Relaxed structures from a DFT study of randomly placed Rh atoms on Si sites in Rh2Si (Pnma); 6.2 per 100 lattice sites, or 19% of the Si sites

They can include metastable forms, forms that only their symmetry keeps from distorting, and reference structures, such as a clean host or a free molecule. Many lattices were held, and may come from another functional. Learned potentials proposed many of the starting structures, and made any amorphous part.

A periodic cell (140 Rh and 52 Si atoms), relaxed in PBEsol with the lattice free:
192
Lattice="5.2624 -11.9021 -0.0109 10.5514 7.9473 -0.061 -0.0676 -0.0182 15.0507" pbc="T T T"
Rh 4.411 -6.931 0.412
Rh 9.685 -6.897 0.443
Rh 14.902 -2.974 0.381
Rh 9.632 -2.941 0.37
Rh 9.635 0.993 0.442
Rh 4.442 -2.995 0.526
Rh 4.347 1.02 0.524
Rh 9.688 4.973 0.453
Si 12.043 -2.952 0.704
Si 6.866 -2.947 0.734
Si 6.801 1.009 0.746
Si 12.075 0.998 0.71
Si 6.817 4.983 0.727
Si 6.79 -6.897 0.759
Si 1.506 -3.036 0.79
Rh 1.619 0.987 0.841
Rh 13.317 -4.959 1.436
Rh 13.354 -0.934 1.445
Rh 8.077 -8.779 1.52
Rh 2.811 -5.013 1.516
Rh 8.093 -4.902 1.511
Rh 8.073 -1.006 1.493
Rh 8.056 3.01 1.468
Rh 2.781 -1.123 1.552
Rh 5.478 -9.068 2.142
Rh 10.712 -5.088 2.091
Rh 5.452 -4.882 2.127
Rh 10.7 -0.91 2.076
Rh 10.711 2.998 2.095
Rh 5.421 -0.911 2.16
Rh 5.424 2.969 2.221
Rh 10.704 6.958 2.17
Rh 4.234 -6.994 2.913
Si 9.451 -6.998 2.931
Rh 9.543 -3.01 2.918
Si 14.736 -2.965 2.885
Si 4.086 1.029 2.931
Si 9.514 1.057 2.932
Si 9.498 4.977 2.918
Si 4.236 -2.927 2.966
Rh 12.315 -2.955 3.1
Rh 6.973 -6.971 3.188
Rh 1.791 -2.964 3.221
Rh 6.971 -2.882 3.239
Rh 7.11 1.035 3.166
Rh 12.25 0.957 3.197
Rh 7.087 4.932 3.171
Rh 1.705 0.96 3.337
Rh 14.029 -4.914 4.121
Rh 8.678 -8.943 4.231
Rh 8.819 -5.096 4.231
Rh 3.494 -0.942 4.178
Rh 8.742 -0.933 4.151
Rh 8.87 3.035 4.213
Rh 3.599 -4.875 4.25
Rh 13.947 -1.037 4.255
Si 11.521 -1.053 4.421
Si 6.281 -8.943 4.533
Si 6.345 -0.882 4.454
Si 6.447 2.961 4.507
Rh 6.243 -4.94 4.598
Rh 11.487 -4.938 4.554
Si 1.128 -0.987 4.597
Rh 11.581 2.986 4.562
Rh 5.092 1.038 5.224
Rh 5.063 -10.94 5.33
Rh 10.351 -7.097 5.271
Rh 5.053 -2.779 5.301
Rh 10.358 0.878 5.299
Rh 10.344 5.13 5.29
Rh 5.046 -7.077 5.36
Rh 10.299 -2.842 5.424
Rh 12.959 -3.068 5.831
Rh 7.676 -3.171 5.89
Rh 2.393 -3.095 5.942
Rh 12.992 1.092 5.887
Rh 7.772 1.172 5.897
Rh 7.656 -7.003 5.981
Rh 2.441 1.116 5.98
Rh 7.715 5.022 5.968
Rh 8.956 -1.005 6.647
Si 8.992 -8.902 6.698
Si 8.906 -5.078 6.687
Si 3.713 -4.998 6.707
Si 14.254 -4.952 6.685
Rh 3.682 -0.996 6.674
Si 14.154 -1.03 6.705
Si 9.045 3.051 6.694
Rh 6.33 -0.938 6.86
Rh 11.288 -5.041 7.044
Rh 11.574 -0.896 6.951
Rh 6.125 3.013 6.978
Rh 6.028 -8.967 7.055
Rh 6.11 -5.042 7.092
Rh 0.923 -0.975 7.068
Rh 11.414 3 7.07
Rh 4.312 -6.965 8.038
Rh 9.586 -6.987 8.03
Rh 4.382 -3.068 7.956
Rh 9.489 -3.094 7.998
Rh 14.837 -2.995 7.992
Rh 4.428 1.043 7.972
Rh 9.709 1.036 8.039
Rh 9.719 4.97 8.015
Si 6.827 -2.989 8.211
Si 6.858 1.029 8.207
Si 6.739 -7.027 8.33
Rh 12.045 -2.989 8.29
Si 12.102 1.058 8.292
Si 6.733 4.93 8.31
Si 1.591 -2.944 8.358
Si 1.514 0.96 8.358
Rh 13.31 -5.081 9.047
Rh 8.083 -0.969 9.043
Rh 8.04 3.004 9.002
Rh 8.019 -9.007 9.062
Rh 7.989 -5.045 9.076
Rh 2.767 -4.922 9.127
Rh 13.297 -0.919 9.077
Rh 2.821 -1.001 9.181
Rh 5.522 -1.034 9.339
Rh 5.357 -5.105 9.736
Rh 10.632 -4.952 9.744
Rh 10.677 -1.044 9.721
Rh 5.388 3.054 9.698
Rh 10.659 6.953 9.712
Rh 5.369 -8.978 9.784
Rh 10.645 2.996 9.758
Si 14.62 -2.986 10.423
Si 9.415 0.999 10.449
Si 4.097 -6.997 10.526
Si 9.387 -6.923 10.486
Si 9.421 -2.988 10.471
Rh 4.281 -2.877 10.514
Rh 4.304 0.84 10.52
Si 9.385 4.947 10.467
Rh 6.996 -3.022 10.629
Rh 6.997 1.022 10.644
Rh 12.256 0.991 10.725
Rh 7.021 -7.008 10.756
Rh 12.26 -2.986 10.801
Rh 1.736 0.951 10.84
Rh 7.007 4.974 10.76
Rh 1.719 -2.98 10.85
Rh 8.64 -0.986 11.676
Rh 8.753 -8.924 11.799
Rh 3.445 -4.986 11.836
Rh 14.004 -4.963 11.77
Rh 8.66 -4.947 11.789
Rh 13.977 -1 11.77
Rh 8.661 2.95 11.78
Rh 5.982 -0.996 11.912
Si 6.264 -4.959 11.996
Si 11.6 -4.953 12.043
Rh 3.293 -1.023 12.007
Si 11.589 -0.99 12.027
Si 6.257 2.953 12.002
Si 11.617 2.958 12.044
Si 6.349 -8.95 12.065
Si 0.904 -1.019 12.076
Rh 10.312 0.976 12.744
Rh 5.059 -10.904 12.8
Rh 5.098 -6.964 12.789
Rh 10.35 -6.925 12.763
Rh 10.297 -2.959 12.767
Rh 10.341 4.912 12.759
Rh 5.013 -3.104 12.96
Rh 5.017 1.098 12.965
Rh 7.628 -2.916 13.404
Rh 12.962 0.991 13.44
Rh 7.73 -6.972 13.484
Rh 12.961 -2.986 13.462
Rh 2.396 1.034 13.484
Rh 7.642 0.965 13.45
Rh 7.703 4.965 13.48
Rh 2.405 -3.053 13.587
Si 14.209 -4.981 14.194
Si 8.907 -4.941 14.202
Si 8.914 -0.982 14.157
Si 14.211 -0.994 14.189
Si 8.919 2.961 14.208
Si 8.914 -8.929 14.272
Si 3.707 -4.992 14.259
Si 3.635 -0.996 14.349
Rh 11.329 -0.995 14.443
Rh 6.057 -8.909 14.486
Rh 6.155 -4.965 14.51
Rh 11.312 -4.948 14.459
Rh 0.79 -1.038 14.492
Rh 6.067 -0.986 14.533
Rh 11.305 2.93 14.477
Rh 6.092 2.994 14.512

A periodic cell (140 Rh and 52 Si atoms), relaxed in PBEsol with the lattice free:
192
Lattice="-10.5326 -3.9872 -7.4923 -10.5473 3.9538 7.5301 0.0308 11.9383 -7.5257" pbc="T T T"
Rh -10.335 6.941 -12.846
Si -11.59 4.956 -12.032
Si -11.505 8.925 -12.022
Rh -14.018 8.933 -11.882
Rh -8.672 8.962 -11.917
Rh -12.286 6.951 -10.858
Rh -6.934 7.129 -10.913
Si -9.414 2.957 -10.448
Rh -9.42 6.976 -10.382
Rh -5.39 8.971 -9.78
Rh -10.688 1.099 -9.686
Rh -10.745 4.885 -9.696
Rh -15.958 8.859 -9.686
Rh -10.884 8.903 -9.56
Rh -13.435 8.918 -9.236
Rh -8.141 9.038 -9.181
Rh -13.325 4.833 -9.05
Rh -8.13 4.85 -9.037
Rh -6.919 6.965 -8.408
Si -12.064 2.94 -8.265
Si -6.796 2.949 -8.254
Rh -12.103 6.954 -8.313
Rh -12.094 10.879 -8.331
Si -6.881 10.957 -8.347
Si -17.312 10.933 -8.235
Rh -14.841 10.944 -8.062
Rh -4.43 10.958 -8.147
Rh -9.651 -1.005 -7.965
Rh -9.693 2.961 -7.969
Rh -14.839 6.924 -8.025
Rh -4.368 6.997 -8.013
Rh -9.562 6.932 -7.829
Rh -9.565 10.818 -7.838
Rh -16.53 8.939 -7.051
Rh -6.104 8.995 -7.099
Rh -11.381 -3.001 -6.954
Rh -6.156 4.939 -6.962
Rh -16.625 4.964 -6.971
Rh -11.4 0.979 -6.947
Rh -11.373 4.941 -6.912
Si -14.085 8.94 -6.813
Rh -11.267 8.909 -6.819
Si -14.279 0.957 -6.719
Si -9.012 0.992 -6.722
Si -14.199 4.958 -6.74
Si -8.948 4.954 -6.679
Si -19.51 8.913 -6.674
Si -3.732 8.975 -6.747
Si -8.83 8.871 -6.639
Rh -2.439 10.936 -6.077
Rh -13.021 -1.02 -6.031
Rh -7.732 -0.976 -5.992
Rh -7.774 2.947 -5.957
Rh -13.026 2.964 -5.977
Rh -2.49 6.974 -6.009
Rh -18.219 10.857 -5.977
Rh -18.234 6.99 -5.949
Rh -12.99 6.958 -5.876
Rh -7.632 10.819 -5.861
Rh -12.966 10.897 -5.897
Rh -7.681 6.95 -5.849
Rh -4.994 10.949 -5.49
Rh -15.578 11.046 -5.352
Rh -10.381 -1.006 -5.346
Rh -5.118 2.961 -5.257
Rh -15.632 3.059 -5.301
Rh -5.091 6.796 -5.302
Rh -15.605 6.873 -5.317
Rh -10.422 2.983 -5.244
Rh -10.385 6.918 -5.177
Rh -10.365 10.902 -5.225
Si -6.41 1.01 -4.559
Rh -6.241 8.958 -4.57
Rh -6.371 12.889 -4.598
Si -16.826 13.006 -4.604
Rh -16.931 0.993 -4.511
Si -11.614 0.976 -4.496
Si -6.371 4.905 -4.496
Si -16.851 5.007 -4.508
Si -11.643 4.971 -4.478
Si -11.647 8.92 -4.451
Rh -16.862 8.966 -4.545
Si -11.532 12.893 -4.477
Rh -14.05 0.983 -4.275
Rh -8.798 0.991 -4.285
Rh -8.745 4.944 -4.254
Rh -3.435 4.926 -4.274
Rh -19.229 4.999 -4.281
Rh -3.513 8.934 -4.311
Rh -13.957 12.95 -4.281
Rh -14.013 4.962 -4.249
Rh -19.41 8.835 -4.236
Rh -14.112 8.957 -4.246
Rh -8.787 8.907 -4.146
Rh -8.829 12.73 -4.081
Rh -12.301 -1.037 -3.345
Rh -7.021 -0.975 -3.306
Rh -1.821 6.966 -3.266
Rh -12.344 2.99 -3.223
Rh -7.053 2.963 -3.21
Rh -1.692 2.986 -3.229
Rh -17.451 3.08 -3.204
Rh -17.552 6.931 -3.165
Rh -6.996 6.936 -3.181
Rh -12.376 6.956 -3.179
Rh -12.357 10.897 -3.201
Rh -7.099 10.887 -3.091
Si -4.234 10.917 -3.096
Si -14.751 -1.017 -3.026
Si -4.116 -0.978 -3.006
Si -14.738 2.967 -2.991
Si -9.446 2.99 -2.979
Si -4.109 2.962 -2.99
Si -14.774 6.996 -2.975
Si -4.21 6.96 -3.015
Si -14.773 10.932 -2.976
Rh -9.575 -1.052 -2.874
Si -9.389 6.923 -2.918
Si -9.475 10.826 -2.855
Rh -5.4 0.998 -2.294
Rh -10.754 1.083 -2.165
Rh -5.37 4.947 -2.247
Rh -15.898 4.997 -2.177
Rh -10.677 4.968 -2.215
Rh -10.705 8.897 -2.176
Rh -15.929 1.019 -2.133
Rh -5.392 8.946 -2.143
Rh -16.011 8.989 -2.098
Rh -10.7 12.803 -2.135
Rh -8.124 0.955 -1.616
Rh -8.024 4.988 -1.555
Rh -18.62 0.972 -1.545
Rh -2.782 0.988 -1.52
Rh -13.327 1.103 -1.532
Rh -18.586 4.939 -1.488
Rh -2.762 4.934 -1.506
Rh -13.304 4.962 -1.475
Rh -13.343 8.937 -1.493
Rh -8.03 8.914 -1.45
Rh -13.314 12.939 -1.509
Rh -8.042 12.944 -1.475
Si -17.364 2.969 -0.761
Si -12.043 3.022 -0.753
Si -6.882 2.951 -0.774
Si -1.486 2.974 -0.796
Si -12.082 10.932 -0.762
Si -12.01 14.883 -0.807
Si -12.084 6.942 -0.741
Si -6.785 6.954 -0.745
Si -6.765 10.935 -0.726
Rh -4.456 2.958 -0.573
Rh -14.958 2.996 -0.498
Rh -9.648 2.995 -0.521
Rh -4.407 6.907 -0.529
Rh -14.948 6.952 -0.495
Rh -9.698 6.954 -0.501
Rh -9.666 10.907 -0.449
Rh -9.649 14.903 -0.446
Rh -6.199 0.969 0.382
Rh -6.126 4.954 0.447
Rh -16.639 0.985 0.493
Rh -11.466 1 0.543
Rh -16.652 4.952 0.549
Rh -11.431 8.949 0.534
Rh -11.368 12.892 0.548
Rh -11.38 4.971 0.573
Si -3.786 0.985 0.73
Si -8.947 4.982 0.694
Si -19.499 0.959 0.769
Si -14.197 0.972 0.776
Si -14.272 4.977 0.814
Si -14.294 8.933 0.803
Si -9.012 8.937 0.816
Rh -8.905 0.985 0.931
Rh -13.013 2.991 1.539
Rh -7.733 6.937 1.529
Rh -13.022 6.957 1.54
Rh -7.659 3.087 1.624
Rh -10.373 2.867 2.134
Rh -5.054 2.974 2.122
Rh -10.4 7.023 2.147
Rh -15.632 3.014 2.249
Rh -10.422 10.868 2.243
Si -11.539 4.944 3.045
Si -11.6 8.918 3.04
Rh -8.971 4.96 3.074
Rh -13.942 4.954 3.247
Rh -12.237 2.942 4.287
Rh -6.865 2.967 4.418
Rh -9.392 2.949 4.548
Rh -9.439 6.944 4.543
Rh -10.734 4.94 5.416

A periodic cell (140 Rh and 52 Si atoms), relaxed in PBEsol with the lattice free:
192
Lattice="-10.5212 -7.9369 -0.0307 -10.5438 7.9687 -0.0319 -0.042 0.0011 -15.042" pbc="T T T"
Rh -11.44 -2.988 -14.66
Rh -16.746 1.026 -14.744
Rh -11.373 -6.919 -14.567
Rh -16.765 -2.983 -14.578
Rh -11.528 1.015 -14.555
Rh -6.111 1.015 -14.559
Rh -11.425 5.018 -14.642
Rh -6.233 -2.937 -14.542
Si -14.347 -3 -14.318
Si -19.531 1.028 -14.349
Si -9.143 1.008 -14.288
Si -3.758 1.006 -14.312
Si -14.367 5.04 -14.298
Rh -8.933 -2.965 -14.207
Rh -14.267 1.018 -14.196
Rh -8.933 5.004 -14.228
Rh -13.055 -4.947 -13.606
Rh -2.517 -0.991 -13.577
Rh -7.718 -5.091 -13.496
Rh -13.041 -1.12 -13.54
Rh -18.243 -0.818 -13.474
Rh -7.789 -0.815 -13.522
Rh -7.801 2.851 -13.506
Rh -13.039 3.155 -13.531
Rh -10.373 6.903 -12.96
Rh -10.379 -4.827 -12.919
Rh -15.626 -1.096 -12.869
Rh -15.609 3.129 -12.886
Rh -10.421 -0.966 -12.849
Rh -5.153 -0.966 -12.816
Rh -10.435 2.992 -12.831
Rh -5.157 2.968 -12.822
Si -11.544 -6.94 -12.157
Rh -16.879 1.018 -12.201
Si -16.957 -3.037 -12.138
Si -11.635 -2.924 -12.139
Si -6.462 -2.914 -12.123
Si -11.78 1.01 -12.138
Si -6.443 1.009 -12.104
Si -11.613 4.975 -12.113
Rh -3.469 0.995 -11.914
Rh -14.025 -3.003 -11.846
Rh -8.844 0.997 -11.801
Rh -19.494 1.122 -11.811
Rh -14.031 5.044 -11.847
Rh -8.857 -2.911 -11.717
Rh -14.187 0.992 -11.695
Rh -8.802 4.916 -11.746
Rh -12.278 -4.959 -10.924
Rh -7.109 -4.879 -10.888
Rh -1.707 -0.967 -10.917
Rh -17.5 -1.06 -10.816
Rh -12.362 -0.963 -10.817
Rh -7.07 -0.96 -10.788
Rh -12.414 2.955 -10.808
Rh -7.107 2.96 -10.774
Si -9.507 -4.89 -10.467
Si -14.807 -1.007 -10.529
Si -9.496 -0.959 -10.503
Si -4.134 -0.976 -10.532
Si -14.844 3.012 -10.541
Si -9.487 2.957 -10.511
Si -4.143 2.959 -10.545
Rh -9.563 6.959 -10.418
Rh -15.962 -3.058 -9.815
Rh -5.469 -2.977 -9.799
Rh -10.733 1.005 -9.797
Rh -5.453 1.008 -9.832
Rh -10.801 4.851 -9.754
Rh -10.812 -6.846 -9.714
Rh -10.772 -2.974 -9.738
Rh -16.054 1.078 -9.677
Rh -2.896 0.994 -9.264
Rh -18.686 0.83 -9.172
Rh -13.404 4.905 -9.176
Rh -13.356 -2.837 -9.125
Rh -8.081 -2.846 -9.13
Rh -13.355 0.973 -9.068
Rh -8.118 4.946 -9.078
Rh -8.063 1.005 -9.044
Rh -12.11 -4.967 -8.379
Rh -6.912 -4.986 -8.401
Rh -1.59 -0.954 -8.367
Si -6.77 2.969 -8.361
Si -17.423 -1.039 -8.333
Si -12.097 -0.937 -8.348
Si -6.826 -0.942 -8.316
Si -12.147 2.945 -8.332
Rh -15.029 -0.977 -8.096
Rh -4.403 -0.971 -8.131
Rh -9.725 -0.946 -8.084
Rh -9.716 2.967 -8.066
Rh -4.338 3.006 -8.079
Rh -9.552 -5.053 -8.033
Rh -14.915 2.951 -8.026
Rh -9.627 6.884 -7.869
Rh -16.652 -3.009 -7.132
Rh -6.04 1.024 -7.063
Rh -11.454 4.905 -7.123
Rh -11.506 -2.894 -7.042
Rh -6.213 -2.886 -7.013
Rh -16.715 0.969 -7.013
Rh -11.425 0.975 -7.018
Rh -11.249 -6.891 -6.913
Si -3.6 1.012 -6.868
Si -14.245 -2.963 -6.797
Si -19.396 0.966 -6.771
Si -14.308 0.971 -6.769
Rh -8.946 -2.953 -6.711
Si -9.041 1.03 -6.748
Si -9.047 4.893 -6.682
Rh -14.188 5.017 -6.675
Rh -18.246 -1.082 -5.982
Rh -13.058 -0.958 -6.012
Rh -7.715 -0.824 -5.988
Rh -12.983 2.9 -5.983
Rh -7.715 2.973 -6.04
Rh -7.704 -5.033 -5.921
Rh -13 -4.947 -5.948
Rh -2.401 -0.851 -5.907
Rh -5.097 2.868 -5.356
Rh -10.339 -4.854 -5.279
Rh -10.366 -1.022 -5.3
Rh -5.047 -0.984 -5.314
Rh -15.658 -0.859 -5.344
Rh -10.37 2.856 -5.347
Rh -15.606 3.057 -5.341
Rh -10.38 7.112 -5.28
Rh -16.854 -2.992 -4.637
Si -11.673 -2.951 -4.594
Si -6.305 -2.935 -4.57
Si -6.367 0.98 -4.586
Si -16.889 1.057 -4.565
Rh -11.59 4.989 -4.647
Si -11.627 -6.868 -4.515
Si -11.637 0.96 -4.546
Rh -14.107 -2.959 -4.328
Rh -14.016 1.042 -4.307
Rh -8.754 0.981 -4.273
Rh -3.497 0.998 -4.268
Rh -19.268 1.068 -4.311
Rh -8.701 -2.941 -4.229
Rh -14.104 5.014 -4.155
Rh -8.891 4.961 -4.242
Rh -12.337 -4.917 -3.267
Rh -6.976 -4.932 -3.261
Rh -12.346 -0.999 -3.28
Rh -6.984 -0.971 -3.254
Rh -1.784 -0.966 -3.185
Rh -17.59 -0.948 -3.248
Rh -7.069 2.944 -3.217
Rh -12.315 2.979 -3.221
Si -9.396 -4.93 -3.007
Si -14.756 -0.992 -3.049
Si -9.402 -0.972 -2.987
Si -4.186 -0.953 -2.958
Si -14.716 3.004 -2.997
Si -9.505 2.975 -3.02
Si -4.234 3.013 -3.017
Si -9.485 6.973 -3.024
Rh -10.649 -6.911 -2.273
Rh -10.691 -2.953 -2.283
Rh -15.931 1.015 -2.301
Rh -10.69 0.978 -2.261
Rh -15.968 -2.954 -2.206
Rh -5.412 -2.963 -2.191
Rh -5.408 1.017 -2.246
Rh -10.707 4.983 -2.198
Rh -13.316 -2.965 -1.571
Rh -8.048 -2.934 -1.624
Rh -18.553 1.039 -1.634
Rh -13.346 1.006 -1.618
Rh -8.082 4.961 -1.626
Rh -8.038 0.987 -1.538
Rh -2.776 1.014 -1.526
Rh -13.312 5.01 -1.527
Si -12.033 -4.965 -0.846
Si -6.845 -4.9 -0.803
Si -17.409 -1.015 -0.805
Si -12.135 -0.953 -0.817
Si -6.837 -0.978 -0.776
Si -1.511 -0.949 -0.79
Si -12.138 2.979 -0.793
Si -6.866 2.991 -0.77
Rh -9.631 -4.952 -0.604
Rh -14.966 -0.996 -0.592
Rh -9.724 -0.962 -0.573
Rh -14.966 3.033 -0.593
Rh -9.708 2.951 -0.586
Rh -4.435 2.998 -0.559
Rh -9.647 7.01 -0.603
Rh -4.426 -0.981 -0.545

A periodic cell (128 Rh and 64 Si atoms), relaxed in PBEsol with the lattice free:
192
Lattice="5.3504 -11.786 -0.0005 10.699 7.856 0.0006 0.0002 0.0006 14.8119" pbc="T T T"
Rh 4.482 -6.876 0.519
Rh 9.833 -6.875 0.519
Rh 4.485 -2.945 0.518
Rh 9.832 -2.948 0.519
Rh 15.182 -2.947 0.519
Rh 4.483 0.982 0.519
Rh 9.833 0.983 0.519
Rh 9.832 4.911 0.519
Si 6.87 -6.876 0.775
Si 1.52 -2.946 0.774
Si 6.87 -2.947 0.774
Si 12.219 -2.947 0.775
Si 1.52 0.981 0.775
Si 6.87 0.982 0.774
Si 12.219 0.981 0.774
Si 6.869 4.91 0.775
Rh 8.164 -8.84 1.492
Rh 2.815 -4.911 1.49
Rh 8.164 -4.911 1.493
Rh 13.514 -4.911 1.492
Rh 2.815 -0.982 1.491
Rh 8.164 -0.983 1.491
Rh 13.513 -0.983 1.492
Rh 8.164 2.947 1.492
Rh 5.49 -8.84 2.212
Rh 5.489 -4.91 2.212
Rh 10.839 -4.912 2.212
Rh 5.49 -0.981 2.212
Rh 10.839 -0.982 2.212
Rh 5.489 2.946 2.21
Rh 10.839 2.948 2.213
Rh 10.838 6.874 2.211
Si 4.195 -6.876 2.928
Si 9.545 -6.876 2.928
Si 4.196 -2.946 2.928
Si 9.545 -2.947 2.928
Si 14.894 -2.947 2.928
Si 4.194 0.982 2.928
Si 9.545 0.982 2.929
Si 9.543 4.911 2.928
Rh 7.158 -6.875 3.184
Rh 1.81 -2.945 3.183
Rh 7.158 -2.947 3.185
Rh 12.507 -2.947 3.184
Rh 1.807 0.981 3.185
Rh 7.159 0.983 3.184
Rh 12.508 0.982 3.185
Rh 7.156 4.909 3.185
Rh 8.893 -8.839 4.221
Rh 3.542 -4.911 4.22
Rh 8.891 -4.913 4.222
Rh 14.242 -4.911 4.221
Rh 3.542 -0.983 4.222
Rh 8.891 -0.983 4.221
Rh 14.24 -0.985 4.222
Rh 8.891 2.945 4.222
Si 6.507 -8.84 4.478
Si 6.505 -4.912 4.477
Si 11.856 -4.912 4.478
Si 1.156 -0.982 4.478
Si 6.505 -0.982 4.478
Si 11.855 -0.983 4.478
Si 6.505 2.946 4.478
Si 11.855 2.946 4.478
Rh 5.211 -10.804 5.195
Rh 5.21 -6.877 5.193
Rh 10.561 -6.875 5.195
Rh 5.211 -2.948 5.194
Rh 10.56 -2.948 5.193
Rh 5.21 0.983 5.193
Rh 10.561 0.981 5.194
Rh 10.56 4.911 5.193
Rh 7.885 -6.876 5.915
Rh 2.536 -2.947 5.914
Rh 7.886 -2.947 5.916
Rh 13.234 -2.948 5.915
Rh 2.535 0.982 5.915
Rh 7.886 0.982 5.914
Rh 13.235 0.981 5.917
Rh 7.885 4.91 5.915
Si 9.181 -8.84 6.631
Si 3.831 -4.911 6.631
Si 9.18 -4.912 6.631
Si 14.53 -4.911 6.631
Si 3.831 -0.982 6.631
Si 9.18 -0.983 6.632
Si 14.53 -0.983 6.631
Si 9.18 2.946 6.631
Rh 6.217 -8.84 6.887
Rh 6.216 -4.912 6.887
Rh 11.566 -4.912 6.888
Rh 0.866 -0.983 6.888
Rh 6.217 -0.982 6.887
Rh 11.564 -0.984 6.888
Rh 6.216 2.945 6.888
Rh 11.566 2.946 6.887
Rh 4.482 -6.876 7.925
Rh 9.833 -6.875 7.925
Rh 4.485 -2.945 7.924
Rh 9.832 -2.947 7.925
Rh 15.183 -2.947 7.925
Rh 4.483 0.983 7.925
Rh 9.834 0.983 7.925
Rh 9.832 4.911 7.925
Si 6.87 -6.876 8.181
Si 1.52 -2.946 8.18
Si 6.87 -2.946 8.18
Si 12.219 -2.947 8.181
Si 1.52 0.982 8.181
Si 6.87 0.982 8.181
Si 12.219 0.982 8.18
Si 6.869 4.91 8.181
Rh 8.164 -8.84 8.898
Rh 2.815 -4.91 8.896
Rh 8.164 -4.911 8.899
Rh 13.514 -4.911 8.898
Rh 2.815 -0.981 8.897
Rh 8.164 -0.982 8.897
Rh 13.513 -0.982 8.898
Rh 8.164 2.947 8.898
Rh 5.49 -8.84 9.618
Rh 5.489 -4.91 9.618
Rh 10.839 -4.912 9.618
Rh 5.49 -0.981 9.618
Rh 10.839 -0.982 9.618
Rh 5.489 2.946 9.616
Rh 10.839 2.948 9.619
Rh 10.838 6.875 9.617
Si 4.195 -6.875 10.334
Si 9.545 -6.875 10.334
Si 4.195 -2.946 10.334
Si 9.545 -2.947 10.335
Si 14.894 -2.947 10.335
Si 4.194 0.983 10.334
Si 9.545 0.983 10.335
Si 9.543 4.911 10.334
Rh 7.158 -6.875 10.59
Rh 1.81 -2.944 10.589
Rh 7.158 -2.946 10.591
Rh 12.507 -2.946 10.59
Rh 1.807 0.982 10.591
Rh 7.159 0.984 10.59
Rh 12.508 0.982 10.591
Rh 7.157 4.91 10.591
Rh 8.893 -8.839 11.627
Rh 3.542 -4.911 11.626
Rh 8.891 -4.913 11.628
Rh 14.242 -4.91 11.627
Rh 3.542 -0.983 11.628
Rh 8.891 -0.983 11.627
Rh 14.24 -0.985 11.628
Rh 8.891 2.946 11.628
Si 6.507 -8.84 11.884
Si 6.505 -4.912 11.883
Si 11.856 -4.912 11.884
Si 1.156 -0.982 11.884
Si 6.505 -0.982 11.883
Si 11.855 -0.983 11.884
Si 6.505 2.946 11.884
Si 11.855 2.946 11.884
Rh 5.211 -10.803 12.601
Rh 5.21 -6.876 12.599
Rh 10.561 -6.875 12.601
Rh 5.211 -2.947 12.6
Rh 10.56 -2.948 12.599
Rh 5.211 0.983 12.599
Rh 10.561 0.981 12.6
Rh 10.56 4.911 12.599
Rh 7.885 -6.876 13.321
Rh 2.536 -2.946 13.32
Rh 7.886 -2.947 13.322
Rh 13.234 -2.947 13.321
Rh 2.536 0.982 13.321
Rh 7.886 0.982 13.32
Rh 13.235 0.981 13.323
Rh 7.885 4.911 13.321
Si 9.181 -8.839 14.037
Si 3.831 -4.911 14.037
Si 9.18 -4.911 14.037
Si 14.53 -4.911 14.037
Si 3.831 -0.982 14.037
Si 9.18 -0.982 14.038
Si 14.53 -0.983 14.037
Si 9.18 2.946 14.037
Rh 6.217 -8.84 14.293
Rh 6.216 -4.912 14.293
Rh 11.566 -4.912 14.294
Rh 0.866 -0.982 14.293
Rh 6.217 -0.981 14.292
Rh 11.564 -0.984 14.293
Rh 6.216 2.946 14.294
Rh 11.566 2.947 14.293
